Relaxed structures: Fm-3m MgO(100) on I4/mmm Sm2O2Te(103)

8 cells of MgO(100) on 2 of Sm2O2Te(103), with [001] along [010]; the film is strained by +4.2% and −4.6% in the plane and +0.6% along its normal. The learned potential PET-MAD placed the film on the substrate, for up to three pairs of terminations. DFT then relaxed up to 6 Å on each side of the interface, with the rest of the substrate held and the rest of the film rigid, and the same atoms of each slab alone.

The interface (72 Mg, 100 O, 28 Sm and 14 Te atoms), relaxed in r2SCAN+rVV10:
214
Lattice="3.9914 0 0 0 17.437 0 0 0 50.4" pbc="T T F"
O 1.997 3.947 6.526
O 0.002 12.665 6.526
Te 1.985 7.798 7.13
Te 3.98 16.517 7.13
Sm 1.995 1.825 7.247
Sm 3.99 4.696 7.222
Sm 3.99 10.543 7.247
Sm 1.994 13.415 7.222
O 0 2.618 7.89
O 1.996 11.336 7.89
O 1.996 1.351 9.357
O 0 10.069 9.357
Te 2.002 5.001 9.923
Sm 3.989 7.877 9.879
Te 0.006 13.719 9.923
Sm 1.993 16.595 9.879
Sm 3.99 2.073 10.082
Sm 1.994 10.791 10.082
O 1.996 8.667 10.673
O 0 17.386 10.673
O 0 7.29 12.024
O 1.996 16.008 12.024
Te 1.996 2.245 12.75
Sm 0 5.093 12.695
Te 0 10.964 12.75
Sm 1.996 13.812 12.695
Sm 1.996 8.116 12.805
Sm 0 16.834 12.805
O 1.996 5.919 13.475
O 0 14.638 13.475
O 0 4.549 14.926
O 1.996 13.267 14.926
Sm 0 2.352 15.596
Sm 1.996 11.071 15.596
Sm 1.996 5.375 15.706
Te 0 8.223 15.651
Sm 0 14.094 15.706
Te 1.996 16.941 15.651
O 1.996 3.178 16.377
O 0 11.897 16.377
O 0 1.808 17.827
O 1.996 10.526 17.827
Sm 1.996 8.33 18.497
Sm 0 17.048 18.497
Sm 1.996 2.634 18.608
Te 0 5.482 18.553
Sm 0 11.353 18.608
Te 1.996 14.2 18.553
O 1.996 0.437 19.278
O 0 9.156 19.278
O 2.158 7.773 20.71
O 3.828 16.491 20.71
Sm 2.317 5.595 21.393
Sm 3.668 14.314 21.393
Te 0.392 2.808 21.514
Sm 0.176 8.58 21.525
Te 1.602 11.526 21.514
Sm 1.818 17.299 21.525
O 0.326 6.385 22.161
O 1.668 15.104 22.161
O 2.484 5.095 23.688
O 3.501 13.814 23.689
Sm 2.583 2.934 24.292
Te 2.344 8.622 24.279
Sm 3.401 11.652 24.292
Te 3.642 17.341 24.279
Sm 0.513 5.899 24.411
Sm 1.48 14.617 24.411
O 0.602 3.634 25.036
O 1.391 12.352 25.036
O 0.918 5.854 26.96
O 1.073 14.572 26.96
Mg 0.881 3.499 27.074
Mg 1.11 12.218 27.074
O 2.874 3.554 27.193
O 3.109 12.272 27.193
Mg 2.981 1.287 27.329
O 0.986 1.363 27.322
Mg 2.913 5.794 27.344
Mg 0.995 7.985 27.278
Mg 3.002 10.006 27.329
O 1.006 10.082 27.322
Mg 3.07 14.512 27.344
Mg 0.996 16.704 27.278
O 2.99 7.9 27.413
O 2.992 16.618 27.413
Mg 2.943 3.549 29.324
O 0.947 3.603 29.35
Mg 3.04 12.268 29.324
Mg 0.984 1.406 29.39
O 2.98 1.396 29.416
Mg 0.959 5.736 29.425
O 2.956 5.715 29.362
O 0.991 7.886 29.43
Mg 2.987 7.927 29.428
Mg 1.008 10.125 29.39
O 3.003 10.115 29.416
O 1.045 12.321 29.35
O 3.027 14.433 29.363
Mg 1.032 14.454 29.425
O 1 16.605 29.43
Mg 2.996 16.646 29.428
O 0.989 1.391 31.501
Mg 2.985 1.398 31.502
Mg 0.977 3.562 31.484
O 2.973 3.568 31.491
O 0.981 5.734 31.501
Mg 2.976 5.726 31.51
Mg 0.993 7.926 31.508
O 2.988 7.913 31.514
O 1.002 10.11 31.501
Mg 2.998 10.116 31.502
Mg 1.014 12.281 31.484
O 3.01 12.287 31.491
Mg 3.006 14.445 31.51
O 1.011 14.453 31.501
Mg 0.998 16.644 31.508
O 2.994 16.631 31.514
Mg 0.996 1.383 33.609
O 2.991 1.383 33.609
O 0.996 3.563 33.609
Mg 2.991 3.563 33.609
Mg 0.996 5.742 33.609
O 2.991 5.742 33.609
O 0.996 7.922 33.609
Mg 2.991 7.922 33.609
Mg 0.996 10.102 33.609
O 2.991 10.102 33.609
O 0.996 12.281 33.609
Mg 2.991 12.281 33.609
Mg 0.996 14.461 33.609
O 2.991 14.461 33.609
O 0.996 16.641 33.609
Mg 2.991 16.641 33.609
O 0.996 1.383 35.713
Mg 2.991 1.383 35.713
Mg 0.996 3.563 35.713
O 2.991 3.563 35.713
O 0.996 5.742 35.713
Mg 2.991 5.742 35.713
Mg 0.996 7.922 35.713
O 2.991 7.922 35.713
O 0.996 10.102 35.713
Mg 2.991 10.102 35.713
Mg 0.996 12.281 35.713
O 2.991 12.281 35.713
O 0.996 14.461 35.713
Mg 2.991 14.461 35.713
Mg 0.996 16.641 35.713
O 2.991 16.641 35.713
Mg 0.996 1.383 37.818
O 2.991 1.383 37.818
O 0.996 3.563 37.818
Mg 2.991 3.563 37.818
Mg 0.996 5.742 37.818
O 2.991 5.742 37.818
O 0.996 7.922 37.818
Mg 2.991 7.922 37.818
Mg 0.996 10.102 37.818
O 2.991 10.102 37.818
O 0.996 12.281 37.818
Mg 2.991 12.281 37.818
Mg 0.996 14.461 37.818
O 2.991 14.461 37.818
O 0.996 16.641 37.818
Mg 2.991 16.641 37.818
O 0.994 1.382 39.908
Mg 2.99 1.382 39.925
Mg 0.995 3.562 39.925
O 2.99 3.561 39.908
O 0.994 5.741 39.908
Mg 2.99 5.741 39.925
Mg 0.995 7.921 39.925
O 2.99 7.92 39.908
O 0.994 10.1 39.908
Mg 2.99 10.101 39.925
Mg 0.995 12.28 39.925
O 2.99 12.28 39.908
O 0.994 14.459 39.908
Mg 2.99 14.46 39.925
Mg 0.995 16.64 39.925
O 2.99 16.639 39.908
Mg 0.994 1.384 42.026
O 2.989 1.379 42.007
O 0.993 3.559 42.007
Mg 2.99 3.564 42.026
Mg 0.994 5.744 42.026
O 2.989 5.738 42.007
O 0.993 7.918 42.007
Mg 2.99 7.923 42.026
Mg 0.994 10.103 42.026
O 2.989 10.098 42.007
O 0.993 12.277 42.007
Mg 2.99 12.283 42.026
Mg 0.994 14.462 42.026
O 2.989 14.457 42.007
O 0.993 16.636 42.007
Mg 2.99 16.642 42.026
O 0.994 1.379 44.135
Mg 2.99 1.381 44.119
Mg 0.994 3.56 44.119
O 2.99 3.559 44.135
O 0.994 5.738 44.135
Mg 2.99 5.74 44.119
Mg 0.994 7.919 44.119
O 2.99 7.918 44.135
O 0.994 10.098 44.135
Mg 2.99 10.099 44.119
Mg 0.994 12.279 44.119
O 2.99 12.277 44.135
O 0.994 14.457 44.135
Mg 2.99 14.458 44.119
Mg 0.994 16.638 44.119
O 2.99 16.636 44.135

The strained slab of Fm-3m MgO(100) alone (72 Mg and 72 O atoms), relaxed in r2SCAN+rVV10:
144
Lattice="3.9914 0 0 0 17.437 0 0 0 30.24" pbc="T T F"
O 0.994 1.412 6.667
Mg 2.99 1.412 6.708
Mg 0.994 3.592 6.708
O 2.99 3.592 6.667
O 0.994 5.772 6.667
Mg 2.99 5.772 6.708
Mg 0.994 7.951 6.708
O 2.99 7.951 6.667
O 0.994 10.131 6.667
Mg 2.99 10.131 6.708
Mg 0.994 12.31 6.708
O 2.99 12.31 6.667
O 0.994 14.49 6.667
Mg 2.99 14.49 6.708
Mg 0.994 16.67 6.708
O 2.99 16.67 6.667
Mg 0.994 1.412 8.795
O 2.99 1.413 8.802
O 0.994 3.592 8.802
Mg 2.99 3.592 8.795
Mg 0.994 5.772 8.795
O 2.99 5.772 8.802
O 0.994 7.951 8.802
Mg 2.99 7.951 8.795
Mg 0.994 10.131 8.795
O 2.99 10.131 8.802
O 0.994 12.311 8.802
Mg 2.99 12.311 8.795
Mg 0.994 14.49 8.795
O 2.99 14.49 8.802
O 0.994 16.67 8.802
Mg 2.99 16.67 8.795
O 0.994 1.413 10.907
Mg 2.99 1.413 10.908
Mg 0.994 3.592 10.908
O 2.99 3.592 10.907
O 0.994 5.772 10.907
Mg 2.99 5.772 10.908
Mg 0.994 7.952 10.908
O 2.99 7.952 10.907
O 0.994 10.131 10.907
Mg 2.99 10.131 10.908
Mg 0.994 12.311 10.908
O 2.99 12.311 10.907
O 0.994 14.491 10.907
Mg 2.99 14.491 10.908
Mg 0.994 16.67 10.908
O 2.99 16.67 10.907
Mg 0.994 1.413 13.016
O 2.99 1.413 13.016
O 0.994 3.593 13.016
Mg 2.99 3.593 13.016
Mg 0.994 5.772 13.016
O 2.99 5.772 13.016
O 0.994 7.952 13.016
Mg 2.99 7.952 13.016
Mg 0.994 10.131 13.016
O 2.99 10.131 13.016
O 0.994 12.311 13.016
Mg 2.99 12.311 13.016
Mg 0.994 14.491 13.016
O 2.99 14.491 13.016
O 0.994 16.67 13.016
Mg 2.99 16.67 13.016
O 0.994 1.413 15.12
Mg 2.99 1.413 15.12
Mg 0.994 3.593 15.12
O 2.99 3.593 15.12
O 0.994 5.772 15.12
Mg 2.99 5.772 15.12
Mg 0.994 7.952 15.12
O 2.99 7.952 15.12
O 0.994 10.131 15.12
Mg 2.99 10.131 15.12
Mg 0.994 12.311 15.12
O 2.99 12.311 15.12
O 0.994 14.491 15.12
Mg 2.99 14.491 15.12
Mg 0.994 16.67 15.12
O 2.99 16.67 15.12
Mg 0.994 1.413 17.224
O 2.99 1.413 17.224
O 0.994 3.593 17.224
Mg 2.99 3.593 17.224
Mg 0.994 5.772 17.224
O 2.99 5.772 17.224
O 0.994 7.952 17.224
Mg 2.99 7.952 17.224
Mg 0.994 10.131 17.224
O 2.99 10.131 17.224
O 0.994 12.311 17.224
Mg 2.99 12.311 17.224
Mg 0.994 14.491 17.224
O 2.99 14.491 17.224
O 0.994 16.67 17.224
Mg 2.99 16.67 17.224
O 0.993 1.411 19.314
Mg 2.989 1.412 19.332
Mg 0.993 3.592 19.332
O 2.989 3.591 19.314
O 0.993 5.77 19.314
Mg 2.989 5.771 19.332
Mg 0.993 7.951 19.332
O 2.989 7.95 19.314
O 0.993 10.13 19.314
Mg 2.989 10.13 19.332
Mg 0.993 12.31 19.332
O 2.989 12.309 19.314
O 0.993 14.489 19.314
Mg 2.989 14.49 19.332
Mg 0.993 16.669 19.332
O 2.989 16.669 19.314
Mg 0.992 1.414 21.433
O 2.988 1.409 21.413
O 0.992 3.588 21.413
Mg 2.988 3.594 21.433
Mg 0.992 5.773 21.433
O 2.988 5.768 21.413
O 0.992 7.948 21.413
Mg 2.988 7.953 21.433
Mg 0.992 10.133 21.433
O 2.988 10.127 21.413
O 0.992 12.307 21.413
Mg 2.988 12.312 21.433
Mg 0.992 14.492 21.433
O 2.988 14.486 21.413
O 0.992 16.666 21.413
Mg 2.988 16.671 21.433
O 0.993 1.409 23.542
Mg 2.989 1.41 23.526
Mg 0.993 3.59 23.526
O 2.989 3.588 23.542
O 0.993 5.768 23.542
Mg 2.989 5.769 23.526
Mg 0.993 7.949 23.526
O 2.989 7.947 23.542
O 0.993 10.127 23.542
Mg 2.989 10.129 23.526
Mg 0.993 12.308 23.526
O 2.989 12.307 23.542
O 0.993 14.486 23.542
Mg 2.989 14.488 23.526
Mg 0.993 16.668 23.526
O 2.989 16.666 23.542
